Relaxed structures: SrAu4ZnIn

The outermost plane of Au on both faces of a (100) film of SrAu4ZnIn was replaced by Cu, Ag or Pt. The film has 14 atoms in its cell. They relaxed, at the in-plane lattice that an earlier step gave it.

A (100) film of SrAu4ZnIn, about 7 Å thick, relaxed in PBEsol:
14
Lattice="5.4623 0 0 0 7.0988 0 0 0 19.3319" pbc="T T F"
Au 5.43 2.182 6.757
Au 5.43 4.917 6.757
Sr 2.69 3.549 7.537
In 1.478 0 7.604
Zn 4.223 0 8.187
Au 5.396 2.067 9.532
Au 5.396 5.032 9.532
Au 2.664 1.482 9.8
Au 2.664 5.616 9.8
Zn 1.492 3.549 11.145
In 4.209 3.549 11.728
Sr 5.422 0 11.795
Au 2.699 1.367 12.575
Au 2.699 5.732 12.575

A (100) film of SrAu4ZnIn, about 7 Å thick, with Cu for the outermost Au, relaxed in PBEsol:
14
Lattice="5.4623 0 0 0 7.0988 0 0 0 18.8199" pbc="T T F"
Cu 0.117 2.331 6.65
Cu 0.117 4.768 6.65
In 1.357 0 7.404
Sr 2.796 3.549 7.395
Zn 4.093 0 8.014
Au 5.319 2.077 9.145
Au 5.319 5.022 9.145
Au 2.588 1.473 9.675
Au 2.588 5.626 9.675
Zn 1.362 3.549 10.806
Sr 0.065 0 11.425
In 4.089 3.549 11.416
Cu 2.848 1.218 12.17
Cu 2.848 5.881 12.17

A (100) film of SrAu4ZnIn, about 7 Å thick, with Ag for the outermost Au, relaxed in PBEsol:
14
Lattice="5.4623 0 0 0 7.0988 0 0 0 18.8199" pbc="T T F"
Ag 5.423 2.166 6.325
Ag 5.423 4.933 6.325
In 1.451 0 7.509
Sr 2.702 3.549 7.472
Zn 4.151 0 7.982
Au 5.446 2.08 9.069
Au 5.446 5.018 9.069
Au 2.715 1.469 9.751
Au 2.715 5.63 9.751
Zn 1.42 3.549 10.838
Sr 5.433 0 11.348
In 4.182 3.549 11.311
Ag 2.692 1.383 12.495
Ag 2.692 5.715 12.495

A (100) film of SrAu4ZnIn, about 7 Å thick, with Pt for the outermost Au, relaxed in PBEsol:
14
Lattice="5.4623 0 0 0 7.0988 0 0 0 18.8199" pbc="T T F"
Sr 2.392 3.549 6.812
Zn 3.962 0 6.997
Pt 5.114 2.238 7.177
Pt 5.114 4.861 7.177
In 1.227 0 7.635
Au 3.386 1.509 9.151
Au 3.386 5.59 9.151
Au 0.654 2.041 9.669
Au 0.654 5.058 9.669
In 3.958 3.549 11.185
Pt 2.383 1.312 11.643
Pt 2.383 5.787 11.643
Zn 1.231 3.549 11.823
Sr 5.123 0 12.008
